Relaxed structures: Cmcm CrB(021) on Pbam Ca2SnO4(010)

4 cells of CrB(021) on 3 of Ca2SnO4(010), with [100] along [100]; the film is strained by +1.0% and −1.1% in the plane and +0.2% along its normal. The learned potential PET-MAD placed the film on the substrate, for up to three pairs of terminations. DFT then relaxed up to 6 Å on each side of the interface, with the rest of the substrate held and the rest of the film rigid, and the same atoms of each slab alone.

The interface (40 B, 24 Ca, 40 Cr, 48 O and 12 Sn atoms), relaxed in r2SCAN+rVV10:
164
Lattice="0 5.7479 0 -9.8038 0 0 0 0 43.2" pbc="T T F"
O -8.17 0.706 6.601
O -4.902 0.706 6.601
O -1.634 0.706 6.601
Ca -6.535 2.175 6.604
Ca -3.267 2.175 6.604
Ca 0.001 2.175 6.604
O -8.17 3.589 7.581
O -4.902 3.589 7.581
O -1.634 3.589 7.581
Ca -6.535 5.294 7.729
Ca -3.267 5.294 7.729
Ca 0 5.294 7.729
O -6.537 1.556 9.05
O -3.269 1.556 9.05
O -0.001 1.556 9.05
Sn -8.17 2.86 9.486
Sn -4.902 2.86 9.486
Sn -1.634 2.86 9.486
O -6.536 4.165 9.96
O -3.268 4.165 9.96
O 0 4.165 9.96
Ca -6.536 0.403 11.242
Ca -3.268 0.403 11.242
Ca 0 0.403 11.242
O -8.17 2.088 11.354
O -4.902 2.088 11.354
O -1.634 2.088 11.354
O -8.17 4.962 12.453
O -4.902 4.962 12.453
O -1.634 4.962 12.453
Ca -6.536 3.277 12.565
Ca -3.268 3.277 12.565
Ca 0 3.277 12.565
O -6.536 1.305 13.849
O -3.268 1.305 13.849
O 0 1.305 13.849
Sn -8.17 0 14.324
Sn -4.902 0 14.324
Sn -1.634 0 14.324
O -6.536 4.443 14.799
O -3.268 4.443 14.799
O 0 4.443 14.799
Ca -6.536 2.471 16.083
Ca -3.268 2.471 16.083
Ca 0 2.471 16.083
O -8.17 0.786 16.194
O -4.902 0.786 16.194
O -1.634 0.786 16.194
O -8.17 3.66 17.294
O -4.902 3.66 17.294
O -1.634 3.66 17.294
Ca -6.536 5.345 17.405
Ca -3.268 5.345 17.405
Ca 0 5.345 17.405
O -6.536 1.569 18.689
O -3.268 1.569 18.689
O 0 1.569 18.689
Sn -8.17 2.874 19.164
Sn -4.902 2.874 19.164
Sn -1.634 2.874 19.164
O -3.269 4.193 19.647
O 0.001 4.182 19.646
O -6.532 4.177 19.657
Ca -6.52 0.426 20.885
Ca -0.019 0.394 20.916
Ca -3.249 0.395 20.954
O -8.182 2.083 21.017
O -4.871 2.095 21.019
O -1.639 2.081 21.009
O -8.194 4.925 22.236
Ca -9.8 3.259 22.253
Ca -6.515 3.331 22.267
Ca -3.273 3.267 22.289
O -1.63 4.861 22.272
O -4.856 4.951 22.308
O -6.507 1.265 23.044
O -0.087 1.234 23.202
O -3.171 1.263 23.313
Sn -8.147 0.362 23.864
Sn -1.605 0.157 24.036
Sn -4.93 0.364 23.973
O -6.466 3.574 24.733
O -3.718 3.513 24.881
O -9.428 3.495 25.043
Cr -3.12 2.159 26.086
Cr -7.798 3.518 26.088
Cr -5.246 3.52 26.106
Cr -3.106 4.881 26.094
Cr -7.941 0.616 26.312
Cr -0.188 2.16 26.314
Cr -0.195 4.904 26.27
Cr -5.142 0.622 26.498
B -1.625 0.667 26.876
B -6.533 2.062 27.034
B -1.663 3.516 26.99
B -6.535 4.949 27.058
B -3.272 0.642 27.587
B -8.212 2.116 27.617
B -3.328 3.516 27.622
B -8.215 4.903 27.635
Cr -9.655 0.633 28.413
Cr -4.719 2.079 28.371
Cr -9.649 3.511 28.379
Cr -4.726 4.953 28.382
Cr -1.994 2.071 28.536
Cr -1.987 4.964 28.532
Cr -6.93 0.643 28.638
Cr -6.902 3.507 28.622
B -3.373 0.64 29.358
B -8.299 2.081 29.381
B -3.373 3.516 29.371
B -8.299 4.943 29.386
B -5.074 0.641 29.926
B -0.192 2.079 29.931
B -5.081 3.511 29.936
B -0.194 4.949 29.934
Cr -1.569 0.641 30.715
Cr -6.478 2.081 30.729
Cr -1.574 3.516 30.707
Cr -6.475 4.947 30.726
Cr -8.664 0.638 30.915
Cr -3.762 2.075 30.915
Cr -8.664 3.512 30.915
Cr -3.762 4.949 30.915
B -5.142 0.641 31.7
B -0.24 2.078 31.7
B -5.142 3.515 31.7
B -0.24 4.951 31.7
B -6.832 0.642 32.25
B -1.93 2.079 32.25
B -6.832 3.517 32.25
B -1.93 4.953 32.25
Cr -3.305 0.641 33.021
Cr -8.207 2.078 33.021
Cr -3.305 3.515 33.021
Cr -8.207 4.952 33.021
Cr -0.603 0.642 33.215
Cr -5.504 2.079 33.215
Cr -0.603 3.516 33.215
Cr -5.504 4.953 33.215
B -6.879 0.64 34.04
B -1.977 2.078 34.04
B -6.879 3.514 34.04
B -1.977 4.951 34.04
B -8.55 0.642 34.562
B -3.648 2.079 34.562
B -8.55 3.516 34.562
B -3.648 4.953 34.562
Cr -5.048 0.64 35.304
Cr -0.146 2.077 35.304
Cr -5.048 3.514 35.304
Cr -0.146 4.951 35.304
Cr -2.356 0.639 35.568
Cr -7.258 2.076 35.568
Cr -2.356 3.513 35.568
Cr -7.258 4.95 35.568
B -8.73 0.639 36.294
B -3.829 2.076 36.294
B -8.73 3.513 36.294
B -3.829 4.95 36.294
B -0.619 0.639 36.614
B -5.521 2.076 36.614
B -0.619 3.513 36.614
B -5.521 4.95 36.614

The strained slab of Cmcm CrB(021) alone (40 B and 40 Cr atoms), relaxed in r2SCAN+rVV10:
80
Lattice="0 5.7479 0 -9.8038 0 0 0 0 24" pbc="T T F"
Cr -7.994 0.668 6.786
Cr -3.092 2.105 6.786
Cr -7.994 3.542 6.786
Cr -3.092 4.979 6.786
Cr -5.022 0.668 6.987
Cr -0.12 2.105 6.987
Cr -5.022 3.542 6.987
Cr -0.12 4.979 6.987
B -1.602 0.668 7.478
B -6.504 2.105 7.478
B -1.602 3.542 7.478
B -6.504 4.979 7.478
B -3.243 0.668 8.224
B -8.145 2.105 8.224
B -3.243 3.542 8.224
B -8.145 4.979 8.224
Cr -9.603 0.668 8.967
Cr -4.701 2.105 8.967
Cr -9.603 3.542 8.967
Cr -4.701 4.979 8.967
Cr -6.864 0.668 9.169
Cr -1.962 2.105 9.169
Cr -6.864 3.542 9.169
Cr -1.962 4.979 9.169
B -3.337 0.668 9.979
B -8.239 2.104 9.979
B -3.337 3.542 9.979
B -8.239 4.979 9.979
B -5.052 0.668 10.533
B -0.15 2.105 10.533
B -5.052 3.542 10.533
B -0.15 4.979 10.533
Cr -1.54 0.669 11.307
Cr -6.441 2.106 11.307
Cr -1.54 3.543 11.307
Cr -6.441 4.98 11.307
Cr -8.638 0.667 11.513
Cr -3.736 2.104 11.513
Cr -8.638 3.54 11.513
Cr -3.736 4.978 11.513
B -5.116 0.669 12.298
B -0.214 2.106 12.298
B -5.116 3.543 12.298
B -0.214 4.98 12.298
B -6.806 0.671 12.849
B -1.904 2.108 12.849
B -6.806 3.545 12.849
B -1.904 4.982 12.849
Cr -3.279 0.67 13.619
Cr -8.181 2.107 13.619
Cr -3.279 3.544 13.619
Cr -8.181 4.981 13.619
Cr -0.577 0.67 13.813
Cr -5.479 2.107 13.813
Cr -0.577 3.544 13.813
Cr -5.479 4.981 13.813
B -6.853 0.669 14.639
B -1.952 2.106 14.639
B -6.853 3.543 14.639
B -1.952 4.98 14.639
B -8.524 0.67 15.16
B -3.622 2.107 15.16
B -8.524 3.544 15.16
B -3.622 4.981 15.16
Cr -5.023 0.668 15.902
Cr -0.121 2.105 15.902
Cr -5.023 3.542 15.902
Cr -0.121 4.979 15.902
Cr -2.331 0.668 16.166
Cr -7.232 2.104 16.166
Cr -2.331 3.542 16.166
Cr -7.232 4.979 16.166
B -8.705 0.667 16.893
B -3.803 2.104 16.893
B -8.705 3.541 16.893
B -3.803 4.978 16.893
B -0.594 0.667 17.213
B -5.495 2.104 17.213
B -0.594 3.541 17.213
B -5.495 4.978 17.213

The interface (40 B, 24 Ca, 40 Cr, 48 O and 12 Sn atoms), relaxed in r2SCAN+rVV10:
164
Lattice="0 5.7479 0 -9.8038 0 0 0 0 43.2" pbc="T T F"
O -8.17 0.706 6.533
O -4.902 0.706 6.533
O -1.634 0.706 6.533
Ca -6.535 2.175 6.535
Ca -3.267 2.175 6.535
Ca 0.001 2.175 6.535
O -8.17 3.589 7.512
O -4.902 3.589 7.512
O -1.634 3.589 7.512
Ca -6.535 5.294 7.661
Ca -3.267 5.294 7.661
Ca 0 5.294 7.661
O -6.537 1.556 8.981
O -3.269 1.556 8.981
O -0.001 1.556 8.981
Sn -8.17 2.86 9.417
Sn -4.902 2.86 9.417
Sn -1.634 2.86 9.417
O -6.536 4.165 9.891
O -3.268 4.165 9.891
O 0 4.165 9.891
Ca -6.536 0.403 11.174
Ca -3.268 0.403 11.174
Ca 0 0.403 11.174
O -8.17 2.088 11.286
O -4.902 2.088 11.286
O -1.634 2.088 11.286
O -8.17 4.962 12.385
O -4.902 4.962 12.385
O -1.634 4.962 12.385
Ca -6.536 3.277 12.496
Ca -3.268 3.277 12.496
Ca 0 3.277 12.496
O -6.536 1.305 13.78
O -3.268 1.305 13.78
O 0 1.305 13.78
Sn -8.17 0 14.255
Sn -4.902 0 14.255
Sn -1.634 0 14.255
O -6.536 4.443 14.73
O -3.268 4.443 14.73
O 0 4.443 14.73
Ca -6.536 2.471 16.014
Ca -3.268 2.471 16.014
Ca 0 2.471 16.014
O -8.17 0.786 16.126
O -4.902 0.786 16.126
O -1.634 0.786 16.126
O -8.17 3.66 17.225
O -4.902 3.66 17.225
O -1.634 3.66 17.225
Ca -6.536 5.345 17.337
Ca -3.268 5.345 17.337
Ca 0 5.345 17.337
O -6.536 1.569 18.62
O -3.268 1.569 18.62
O 0 1.569 18.62
Sn -8.17 2.874 19.096
Sn -4.902 2.874 19.096
Sn -1.634 2.874 19.096
O -6.54 4.172 19.59
O -3.267 4.191 19.594
O 0.001 4.184 19.574
Ca -6.537 0.42 20.826
Ca -3.256 0.412 20.902
Ca -0.036 0.372 20.877
O -4.898 2.09 20.945
O -1.63 2.088 20.943
O -8.183 2.074 20.953
Ca -6.513 3.308 22.083
O -4.98 5.009 22.136
Ca -0.012 3.228 22.246
Ca -3.275 3.306 22.189
O -8.149 4.891 22.166
O -1.589 4.868 22.326
O -0.067 1.167 23.115
O -3.209 1.243 23.154
O -6.544 1.341 23.174
Sn -8.169 0.334 23.791
Sn -4.868 0.302 23.897
Sn -1.661 0.22 24.085
O -3.562 4.231 24.277
O -9.655 2.964 24.989
O -6.036 4.196 25.426
B -3.424 4.185 25.619
B -8.532 2.818 25.752
B -8.596 5.68 25.842
B -3.716 1.423 25.874
Cr -5.155 5.727 26.499
Cr -0.246 1.451 26.615
Cr -5.144 2.863 26.559
Cr -0.202 4.24 26.591
Cr -2.373 0.011 26.717
Cr -7.333 1.408 26.786
Cr -2.438 2.791 26.816
Cr -7.296 4.251 26.791
B -3.763 4.299 27.404
B -8.666 2.837 27.54
B -8.69 5.718 27.523
B -3.775 1.383 27.566
B -5.479 1.394 28.063
B -0.557 2.845 28.092
B -5.423 4.28 28.09
B -0.57 5.716 28.085
Cr -1.953 1.404 28.838
Cr -6.849 2.836 28.824
Cr -1.964 4.27 28.82
Cr -6.859 5.698 28.836
Cr -9.059 1.401 29.069
Cr -4.152 2.842 29.058
Cr -9.066 4.284 29.074
Cr -4.147 5.704 29.051
B -5.53 1.396 29.837
B -0.634 2.839 29.848
B -5.528 4.272 29.842
B -0.638 5.71 29.848
B -7.228 1.399 30.389
B -2.328 2.839 30.389
B -7.228 4.272 30.39
B -2.331 5.71 30.39
Cr -3.712 1.404 31.179
Cr -8.613 2.841 31.179
Cr -3.712 4.279 31.179
Cr -8.613 5.715 31.179
Cr -1.007 1.396 31.381
Cr -5.909 2.833 31.381
Cr -1.007 4.27 31.381
Cr -5.909 5.707 31.381
B -7.286 1.399 32.164
B -2.384 2.837 32.164
B -7.286 4.274 32.164
B -2.384 5.71 32.164
B -8.975 1.401 32.712
B -4.073 2.838 32.712
B -8.975 4.275 32.712
B -4.073 5.712 32.712
Cr -5.452 1.4 33.472
Cr -0.55 2.837 33.472
Cr -5.452 4.274 33.472
Cr -0.55 5.711 33.472
Cr -2.753 1.4 33.709
Cr -7.655 2.837 33.709
Cr -2.753 4.274 33.709
Cr -7.655 5.711 33.709
B -9.045 1.399 34.485
B -4.143 2.836 34.485
B -9.045 4.273 34.485
B -4.143 5.71 34.485
B -0.943 1.4 34.991
B -5.845 2.837 34.991
B -0.943 4.274 34.991
B -5.845 5.711 34.991
Cr -7.193 1.4 35.802
Cr -2.291 2.837 35.802
Cr -7.193 4.274 35.802
Cr -2.291 5.711 35.802
Cr -4.521 1.398 35.984
Cr -9.423 2.835 35.984
Cr -4.521 4.272 35.984
Cr -9.423 5.709 35.984
B -1.027 1.398 36.697
B -5.928 2.835 36.697
B -1.027 4.272 36.697
B -5.928 5.709 36.697

The strained slab of Cmcm CrB(021) alone (40 B and 40 Cr atoms), relaxed in r2SCAN+rVV10:
80
Lattice="0 5.7479 0 -9.8038 0 0 0 0 24" pbc="T T F"
B -3.672 1.378 6.571
B -8.575 2.815 6.571
B -3.672 4.252 6.571
B -8.574 5.689 6.571
Cr -0.177 1.378 7.292
Cr -5.079 2.815 7.292
Cr -0.177 4.252 7.292
Cr -5.079 5.689 7.292
Cr -7.324 1.378 7.464
Cr -2.423 2.815 7.464
Cr -7.324 4.252 7.464
Cr -2.423 5.689 7.464
B -3.767 1.378 8.275
B -8.669 2.815 8.275
B -3.767 4.252 8.275
B -8.669 5.689 8.275
B -5.471 1.378 8.784
B -0.569 2.815 8.784
B -5.471 4.252 8.784
B -0.569 5.689 8.784
Cr -1.954 1.378 9.546
Cr -6.856 2.815 9.546
Cr -1.954 4.252 9.546
Cr -6.856 5.689 9.546
Cr -9.068 1.378 9.797
Cr -4.166 2.815 9.797
Cr -9.068 4.252 9.797
Cr -4.166 5.689 9.797
B -5.542 1.377 10.557
B -0.64 2.814 10.557
B -5.542 4.251 10.557
B -0.64 5.688 10.557
B -7.23 1.378 11.111
B -2.328 2.815 11.111
B -7.23 4.252 11.111
B -2.328 5.689 11.111
Cr -3.712 1.383 11.901
Cr -8.614 2.82 11.901
Cr -3.712 4.257 11.901
Cr -8.614 5.694 11.901
Cr -1.007 1.374 12.102
Cr -5.909 2.811 12.102
Cr -1.007 4.248 12.102
Cr -5.909 5.685 12.102
B -7.287 1.378 12.886
B -2.385 2.815 12.886
B -7.287 4.252 12.886
B -2.385 5.689 12.886
B -8.975 1.379 13.434
B -4.073 2.816 13.434
B -8.975 4.253 13.434
B -4.073 5.69 13.434
Cr -5.452 1.379 14.193
Cr -0.55 2.816 14.193
Cr -5.452 4.253 14.193
Cr -0.55 5.689 14.193
Cr -2.754 1.378 14.431
Cr -7.655 2.815 14.431
Cr -2.754 4.252 14.431
Cr -7.655 5.689 14.431
B -9.046 1.377 15.207
B -4.144 2.814 15.207
B -9.046 4.251 15.207
B -4.144 5.688 15.207
B -0.944 1.378 15.712
B -5.846 2.815 15.712
B -0.944 4.252 15.712
B -5.846 5.689 15.712
Cr -7.193 1.378 16.524
Cr -2.291 2.815 16.524
Cr -7.193 4.252 16.524
Cr -2.291 5.689 16.524
Cr -4.521 1.376 16.706
Cr -9.423 2.813 16.706
Cr -4.521 4.25 16.706
Cr -9.423 5.687 16.706
B -1.027 1.376 17.418
B -5.929 2.813 17.418
B -1.027 4.25 17.418
B -5.929 5.687 17.418

The interface (40 B, 24 Ca, 40 Cr, 48 O and 12 Sn atoms), relaxed in r2SCAN+rVV10:
164
Lattice="0 5.7479 0 -9.8038 0 0 0 0 43.2" pbc="T T F"
O -8.17 0.706 6.74
O -4.902 0.706 6.74
O -1.634 0.706 6.74
Ca -6.535 2.175 6.743
Ca -3.267 2.175 6.743
Ca 0.001 2.175 6.743
O -8.17 3.589 7.72
O -4.902 3.589 7.72
O -1.634 3.589 7.72
Ca -6.535 5.294 7.868
Ca -3.267 5.294 7.868
Ca 0 5.294 7.868
O -6.537 1.556 9.188
O -3.269 1.556 9.188
O -0.001 1.556 9.188
Sn -8.17 2.86 9.624
Sn -4.902 2.86 9.624
Sn -1.634 2.86 9.624
O -6.536 4.165 10.098
O -3.268 4.165 10.098
O 0 4.165 10.098
Ca -6.536 0.403 11.381
Ca -3.268 0.403 11.381
Ca 0 0.403 11.381
O -8.17 2.088 11.493
O -4.902 2.088 11.493
O -1.634 2.088 11.493
O -8.17 4.962 12.592
O -4.902 4.962 12.592
O -1.634 4.962 12.592
Ca -6.536 3.277 12.704
Ca -3.268 3.277 12.704
Ca 0 3.277 12.704
O -6.536 1.305 13.988
O -3.268 1.305 13.988
O 0 1.305 13.988
Sn -8.17 0 14.463
Sn -4.902 0 14.463
Sn -1.634 0 14.463
O -6.536 4.443 14.938
O -3.268 4.443 14.938
O 0 4.443 14.938
Ca -6.536 2.471 16.221
Ca -3.268 2.471 16.221
Ca 0 2.471 16.221
O -8.17 0.786 16.333
O -4.902 0.786 16.333
O -1.634 0.786 16.333
O -8.17 3.66 17.433
O -4.902 3.66 17.433
O -1.634 3.66 17.433
Ca -6.536 5.345 17.544
Ca -3.268 5.345 17.544
Ca 0 5.345 17.544
O -6.536 1.569 18.828
O -3.268 1.569 18.828
O 0 1.569 18.828
Sn -8.17 2.874 19.303
Sn -4.902 2.874 19.303
Sn -1.634 2.874 19.303
O -6.539 4.177 19.788
O -3.265 4.191 19.769
O 0 4.18 19.797
Ca -6.525 0.393 21.057
Ca -3.27 0.407 21.074
Ca -0.013 0.407 21.059
O -8.182 2.068 21.141
O -4.88 2.09 21.154
O -1.652 2.103 21.176
Ca -6.508 3.25 22.348
O -4.864 4.949 22.349
Ca -0.02 3.293 22.36
O -8.169 4.869 22.401
O -1.664 4.985 22.378
Ca -3.284 3.292 22.471
O -9.764 1.223 23.346
O -6.565 1.19 23.286
O -3.334 1.277 23.511
Sn -8.171 0.244 24.068
Sn -4.936 0.175 24.122
Sn -1.633 0.261 24.134
O -5.933 3.61 24.554
O -0.25 4.141 24.653
O -3.112 4.63 24.868
B -0.411 3.256 25.668
B -6.282 3.387 25.8
B -1.3 1.76 25.939
B -6.148 0.328 26.054
B -7.841 0.328 26.295
B -3.108 4.58 26.26
B -2.998 1.791 26.48
B -7.94 3.211 26.493
Cr -4.458 0.378 27.21
Cr -9.366 1.817 27.177
Cr -9.375 4.642 27.237
Cr -4.483 3.181 27.256
Cr -1.762 0.351 27.422
Cr -6.677 1.812 27.391
Cr -1.795 3.22 27.396
Cr -6.689 4.654 27.469
B -8.061 0.373 28.108
B -3.148 4.653 28.084
B -3.132 1.766 28.214
B -8.044 3.22 28.211
B -9.724 0.356 28.709
B -4.833 1.772 28.722
B -9.727 3.214 28.727
B -4.823 4.658 28.705
Cr -6.223 0.346 29.512
Cr -1.301 1.779 29.491
Cr -6.207 3.218 29.532
Cr -1.313 4.66 29.487
Cr -3.502 0.329 29.706
Cr -8.396 1.775 29.72
Cr -3.499 3.231 29.696
Cr -8.404 4.673 29.703
B -9.792 0.342 30.485
B -4.882 1.78 30.492
B -9.785 3.223 30.491
B -4.883 4.654 30.485
B -1.676 0.346 31.048
B -6.578 1.783 31.048
B -1.676 3.22 31.048
B -6.578 4.657 31.048
Cr -7.96 0.35 31.834
Cr -3.058 1.787 31.834
Cr -7.96 3.224 31.834
Cr -3.058 4.661 31.834
Cr -5.255 0.341 32.036
Cr -0.353 1.778 32.036
Cr -5.255 3.215 32.036
Cr -0.353 4.652 32.036
B -1.733 0.344 32.812
B -6.635 1.781 32.812
B -1.733 3.218 32.812
B -6.635 4.655 32.812
B -3.443 0.346 33.356
B -8.345 1.783 33.356
B -3.443 3.22 33.356
B -8.345 4.657 33.356
Cr -9.712 0.346 34.161
Cr -4.811 1.783 34.161
Cr -9.712 3.22 34.161
Cr -4.811 4.657 34.161
Cr -6.971 0.346 34.378
Cr -2.069 1.782 34.378
Cr -6.971 3.22 34.378
Cr -2.069 4.657 34.378
B -3.523 0.345 35.111
B -8.425 1.782 35.111
B -3.523 3.219 35.111
B -8.425 4.656 35.111
B -5.141 0.344 35.864
B -0.239 1.78 35.864
B -5.141 3.217 35.864
B -0.239 4.654 35.864
Cr -1.717 0.343 36.329
Cr -6.618 1.78 36.329
Cr -1.717 3.217 36.329
Cr -6.618 4.654 36.329
Cr -8.575 0.344 36.556
Cr -3.673 1.781 36.556
Cr -8.575 3.218 36.556
Cr -3.673 4.655 36.556

The strained slab of Cmcm CrB(021) alone (40 B and 40 Cr atoms), relaxed in r2SCAN+rVV10:
80
Lattice="0 5.7479 0 -9.8038 0 0 0 0 24" pbc="T T F"
B -0.094 3.124 6.644
B -1.268 1.878 6.728
B -6.376 3.209 6.812
B -6.298 0.351 6.853
B -2.966 1.807 7.12
B -8.111 3.224 7.064
B -7.957 0.32 7.231
B -3.131 4.728 7.242
Cr -4.529 0.366 7.911
Cr -4.524 3.261 7.893
Cr -9.415 1.718 7.997
Cr -1.814 3.34 8.046
Cr -9.442 4.638 8.003
Cr -1.835 0.407 8.143
Cr -6.756 1.8 8.174
Cr -6.751 4.639 8.175
B -3.21 1.828 8.873
B -8.137 3.213 8.914
B -8.106 0.333 8.977
B -3.193 4.687 8.956
B -4.892 1.812 9.433
B -4.897 4.674 9.449
B -9.799 0.341 9.508
B -9.8 3.22 9.498
Cr -1.386 1.791 10.241
Cr -6.275 0.36 10.279
Cr -6.286 3.233 10.277
Cr -1.377 4.671 10.259
Cr -3.577 0.377 10.458
Cr -8.472 1.792 10.486
Cr -3.58 3.235 10.462
Cr -8.47 4.648 10.481
B -4.958 1.799 11.232
B -4.953 4.673 11.238
B -0.059 0.353 11.259
B -0.064 3.23 11.251
B -1.745 0.36 11.803
B -6.647 1.797 11.803
B -1.745 3.234 11.803
B -6.647 4.671 11.803
Cr -8.029 0.363 12.589
Cr -3.127 1.8 12.589
Cr -8.029 3.237 12.589
Cr -3.127 4.675 12.589
Cr -5.324 0.355 12.791
Cr -0.422 1.792 12.791
Cr -5.324 3.229 12.791
Cr -0.422 4.666 12.791
B -1.802 0.358 13.567
B -6.704 1.795 13.567
B -1.802 3.232 13.567
B -6.704 4.669 13.567
B -3.513 0.36 14.111
B -8.414 1.797 14.111
B -3.513 3.234 14.111
B -8.414 4.671 14.111
Cr -9.782 0.36 14.916
Cr -4.88 1.797 14.916
Cr -9.782 3.234 14.916
Cr -4.88 4.671 14.916
Cr -7.04 0.359 15.133
Cr -2.138 1.796 15.133
Cr -7.04 3.233 15.133
Cr -2.138 4.67 15.133
B -3.592 0.359 15.866
B -8.494 1.796 15.866
B -3.592 3.233 15.866
B -8.494 4.67 15.866
B -5.21 0.357 16.619
B -0.309 1.794 16.619
B -5.21 3.231 16.619
B -0.309 4.668 16.619
Cr -1.786 0.357 17.084
Cr -6.688 1.794 17.084
Cr -1.786 3.231 17.084
Cr -6.688 4.668 17.084
Cr -8.644 0.358 17.311
Cr -3.742 1.795 17.311
Cr -8.644 3.232 17.311
Cr -3.742 4.669 17.311
